Relaxed structures: P-3m1 Ag2BaS2(0001) on P2/c YTaO4(001)

5 cells of Ag2BaS2(0001) on 3 of YTaO4(001), with [1-100] along [110]; the film is strained by +4.5% and −2.9% in the plane and −0.5% along its normal. The learned potential PET-MAD placed the film on the substrate, for up to three pairs of terminations. DFT then relaxed up to 6 Å on each side of the interface, with the rest of the substrate held and the rest of the film rigid, and the same atoms of each slab alone.

The interface (40 Ag, 20 Ba, 84 O, 40 S, 21 Ta and 21 Y atoms), relaxed in r2SCAN+rVV10:
226
Lattice="5.1082 5.4317 0 -10.2164 5.4317 0 0 0 60.48" pbc="T T F"
O -4.907 2.719 7.012
O 0.202 2.719 7.012
O -4.907 8.15 7.012
O -6.91 5.75 7.183
O -1.802 5.75 7.183
O 3.307 5.75 7.183
Ta -0.699 1.507 8.06
Y -3.278 4.14 8.102
Y 1.83 4.14 8.102
Ta -5.808 6.939 8.06
Ta -0.699 6.939 8.06
Y -3.278 9.572 8.102
O -9.596 5.806 8.811
O -4.487 5.806 8.811
O 0.621 5.806 8.811
O -2.015 2.471 9.151
O -7.123 7.902 9.151
O -2.015 7.902 9.151
O -4.662 2.992 9.622
O 0.446 2.992 9.622
O -4.662 8.424 9.622
O -7.175 5.033 9.876
O -2.067 5.033 9.876
O 3.041 5.033 9.876
Ta -6.002 3.819 10.713
Ta -0.894 3.819 10.713
Y -8.571 6.723 10.702
Y -3.463 6.723 10.702
Y 1.645 6.723 10.702
Ta -6.002 9.251 10.713
O -4.86 5.043 11.52
O 0.248 5.043 11.52
O -4.86 10.475 11.52
O -2.24 3.033 11.927
O -7.349 8.465 11.927
O -2.24 8.465 11.927
O 0.135 2.419 12.138
O -4.973 7.851 12.138
O 0.135 7.851 12.138
O -7.491 5.876 12.555
O -2.382 5.876 12.555
O 2.726 5.876 12.555
Ta -1.201 1.658 13.347
Y -3.755 4.16 13.347
Y 1.353 4.16 13.347
Ta -6.309 7.089 13.347
Ta -1.201 7.089 13.347
Y -3.755 9.592 13.347
O -0.019 0.444 14.14
O -5.127 5.876 14.14
O -0.019 5.876 14.14
O -2.532 2.378 14.622
O -7.64 7.81 14.622
O -2.532 7.81 14.622
O -5.279 3.053 14.702
O -0.17 3.053 14.702
O -5.279 8.485 14.702
O -7.791 4.988 15.184
O -2.683 4.988 15.184
O 2.425 4.988 15.184
Y 1.053 1.271 15.977
Ta -6.61 3.774 15.977
Ta -1.502 3.774 15.977
Y -4.056 6.703 15.977
Y 1.053 6.703 15.977
Ta -6.61 9.206 15.977
O -5.428 4.988 16.769
O -0.32 4.988 16.769
O -5.428 10.419 16.769
O -0.471 2.378 17.331
O -2.833 3.053 17.251
O 2.275 3.053 17.251
O -5.579 7.81 17.331
O -0.471 7.81 17.331
O -2.833 8.485 17.251
O -8.092 5.876 17.813
O -2.984 5.876 17.813
O 2.124 5.876 17.813
Ta -1.802 1.658 18.606
Y -4.356 4.16 18.606
Y 0.752 4.16 18.606
Ta -6.911 7.089 18.606
Ta -1.802 7.089 18.606
Y -4.356 9.592 18.606
O -0.621 0.444 19.398
O -5.729 5.876 19.398
O -0.621 5.876 19.398
O -3.141 2.414 19.823
O 1.972 2.418 19.822
O -3.14 7.842 19.82
O -0.765 3.042 20.023
O -5.867 8.472 20.04
O -0.76 8.473 20.006
O -8.365 5.033 20.437
O -3.267 5.038 20.444
O 1.847 5.031 20.438
Y 0.46 1.297 21.236
Ta -2.123 3.805 21.24
Ta 3.003 3.82 21.249
Y 0.457 6.718 21.245
Ta -2.1 9.237 21.226
Y -4.666 6.709 21.259
O -6.057 5.025 22.086
O -0.991 5.055 22.104
O 4.131 5.076 22.098
O -3.45 2.974 22.337
O -3.441 8.387 22.324
O 1.674 2.967 22.351
O -0.978 7.907 22.734
O -0.971 2.469 22.764
O -6.098 7.932 22.805
O -8.744 5.822 23.125
O 1.48 5.771 23.13
O -3.677 5.803 23.19
Ta -2.254 1.444 23.828
Ta -2.321 6.974 23.821
Y -4.871 4.123 23.913
Y 0.206 4.186 23.905
Ta -7.479 7.016 23.863
Y -4.791 9.569 23.888
O 3.964 5.729 24.748
O -6.362 5.802 24.709
O -1.19 5.846 24.745
O -3.135 2.671 24.872
O 1.824 2.773 24.937
O -3.107 8.241 24.878
Ag 0.658 3.167 27.074
Ag -6.496 5.462 27.068
Ag -2.385 6.51 27.059
Ag -5.549 9.8 27.11
Ag -3.375 2.106 27.151
S -0.664 8.44 27.448
S -1.668 4.03 27.636
S -8.903 6.148 27.65
S -4.806 7.348 27.594
S 2.311 5.103 27.693
Ba -4.111 4.791 29.484
Ba -0.034 5.889 29.533
Ba -7.186 8.02 29.546
Ba -3.064 9.121 29.494
Ba -1.057 1.526 29.564
S -3.455 2.326 31.362
S 0.642 3.406 31.363
S -6.502 5.554 31.357
S -2.434 6.651 31.351
S -5.476 9.901 31.351
Ag -1.761 4.194 32.231
Ag 2.325 5.281 32.231
Ag -8.913 6.367 32.231
Ag -4.826 7.453 32.231
Ag -0.739 8.54 32.231
Ag -3.435 2.255 33.988
Ag 0.652 3.341 33.988
Ag -6.5 5.514 33.988
Ag -2.413 6.6 33.988
Ag -5.478 9.859 33.988
S -1.739 4.095 34.862
S 2.347 5.182 34.862
S -8.891 6.268 34.862
S -4.804 7.354 34.862
S -0.718 8.441 34.862
Ba -1.066 1.596 36.691
Ba -4.131 4.855 36.691
Ba -0.044 5.942 36.691
Ba -7.196 8.114 36.691
Ba -3.109 9.201 36.691
S -3.458 2.357 38.52
S 0.628 3.444 38.52
S -6.523 5.617 38.52
S -2.437 6.703 38.52
S -5.502 9.962 38.52
Ag -1.761 4.194 39.396
Ag 2.325 5.281 39.396
Ag -8.913 6.367 39.396
Ag -4.826 7.453 39.396
Ag -0.739 8.54 39.396
Ag -3.435 2.255 41.153
Ag 0.652 3.341 41.153
Ag -6.5 5.514 41.153
Ag -2.413 6.6 41.153
Ag -5.478 9.859 41.153
S -1.739 4.095 42.027
S 2.347 5.182 42.027
S -8.891 6.268 42.027
S -4.804 7.354 42.027
S -0.718 8.441 42.027
Ba -1.066 1.596 43.856
Ba -4.131 4.855 43.856
Ba -0.044 5.942 43.856
Ba -7.196 8.114 43.856
Ba -3.109 9.201 43.856
S -3.458 2.357 45.684
S 0.628 3.444 45.684
S -6.523 5.617 45.684
S -2.437 6.703 45.684
S -5.502 9.962 45.684
Ag -1.761 4.194 46.56
Ag 2.325 5.281 46.56
Ag -8.913 6.367 46.56
Ag -4.826 7.453 46.56
Ag -0.739 8.54 46.56
Ag -3.435 2.255 48.317
Ag 0.652 3.341 48.317
Ag -6.5 5.514 48.317
Ag -2.413 6.6 48.317
Ag -5.478 9.859 48.317
S -1.742 4.119 49.206
S 2.344 5.205 49.206
S -8.894 6.292 49.206
S -4.808 7.378 49.206
S -0.721 8.464 49.206
Ba -1.075 1.644 51.033
Ba -4.14 4.903 51.033
Ba -0.053 5.989 51.033
Ba -7.205 8.162 51.033
Ba -3.118 9.248 51.033
S -3.46 2.379 52.956
S 0.626 3.466 52.956
S -6.525 5.638 52.956
S -2.439 6.725 52.956
S -5.504 9.984 52.956
Ag -5.859 3.166 53.413
Ag -1.772 4.252 53.413
Ag 2.314 5.338 53.413
Ag -8.924 6.425 53.413
Ag -4.837 7.511 53.413

The strained slab of P-3m1 Ag2BaS2(0001) alone (40 Ag, 20 Ba and 40 S atoms), relaxed in r2SCAN+rVV10:
100
Lattice="5.1082 5.4317 0 -10.2164 5.4317 0 0 0 40.32" pbc="T T F"
Ag -3.424 2.183 7.019
Ag 0.659 3.271 7.019
Ag -6.492 5.441 7.017
Ag -2.405 6.532 7.02
Ag -5.471 9.797 7.018
S -1.739 4.061 7.483
S 2.347 5.148 7.483
S -8.889 6.235 7.484
S -4.804 7.322 7.483
S -0.715 8.408 7.484
Ba -1.061 1.543 9.406
Ba -4.127 4.803 9.404
Ba -0.04 5.888 9.406
Ba -7.19 8.063 9.404
Ba -3.106 9.145 9.405
S -3.458 2.328 11.233
S 0.629 3.414 11.233
S -6.523 5.588 11.234
S -2.436 6.674 11.234
S -5.502 9.933 11.234
Ag -5.86 3.126 12.121
Ag -1.774 4.212 12.121
Ag 2.313 5.298 12.121
Ag -8.925 6.385 12.121
Ag -4.839 7.471 12.121
Ag -3.447 2.272 13.878
Ag 0.639 3.359 13.878
Ag -6.512 5.532 13.878
Ag -2.426 6.618 13.878
Ag -5.491 9.877 13.878
S -1.752 4.113 14.752
S 2.335 5.2 14.752
S -8.903 6.286 14.752
S -4.817 7.372 14.752
S -0.73 8.459 14.752
Ba -1.079 1.614 16.582
Ba -4.144 4.873 16.582
Ba -0.057 5.96 16.582
Ba -7.209 8.132 16.582
Ba -3.122 9.219 16.582
S -3.471 2.375 18.41
S 0.616 3.462 18.41
S -6.536 5.634 18.41
S -2.449 6.721 18.41
S -5.514 9.98 18.41
Ag -5.86 3.126 19.286
Ag -1.774 4.212 19.286
Ag 2.313 5.298 19.286
Ag -8.925 6.385 19.286
Ag -4.839 7.471 19.286
Ag -3.447 2.272 21.043
Ag 0.639 3.359 21.043
Ag -6.512 5.532 21.043
Ag -2.426 6.618 21.043
Ag -5.491 9.877 21.043
S -1.752 4.113 21.917
S 2.335 5.2 21.917
S -8.903 6.286 21.917
S -4.817 7.372 21.917
S -0.73 8.459 21.917
Ba -1.079 1.614 23.746
Ba -4.144 4.873 23.746
Ba -0.057 5.96 23.746
Ba -7.209 8.132 23.746
Ba -3.122 9.219 23.746
S -3.471 2.375 25.574
S 0.616 3.462 25.574
S -6.536 5.634 25.574
S -2.449 6.721 25.574
S -5.514 9.98 25.574
Ag -5.86 3.126 26.451
Ag -1.774 4.212 26.451
Ag 2.313 5.298 26.451
Ag -8.925 6.385 26.451
Ag -4.839 7.471 26.451
Ag -3.447 2.272 28.208
Ag 0.639 3.359 28.208
Ag -6.512 5.532 28.208
Ag -2.426 6.618 28.208
Ag -5.491 9.877 28.208
S -1.755 4.137 29.096
S 2.332 5.223 29.096
S -8.907 6.309 29.096
S -4.82 7.396 29.096
S -0.734 8.482 29.096
Ba -1.087 1.662 30.924
Ba -4.152 4.921 30.924
Ba -0.066 6.007 30.924
Ba -7.217 8.18 30.924
Ba -3.131 9.266 30.924
S -3.473 2.397 32.846
S 0.614 3.483 32.846
S -6.538 5.656 32.846
S -2.451 6.742 32.846
S -5.516 10.002 32.846
Ag -5.871 3.184 33.303
Ag -1.785 4.27 33.303
Ag 2.302 5.356 33.303
Ag -8.936 6.443 33.303
Ag -4.85 7.529 33.303
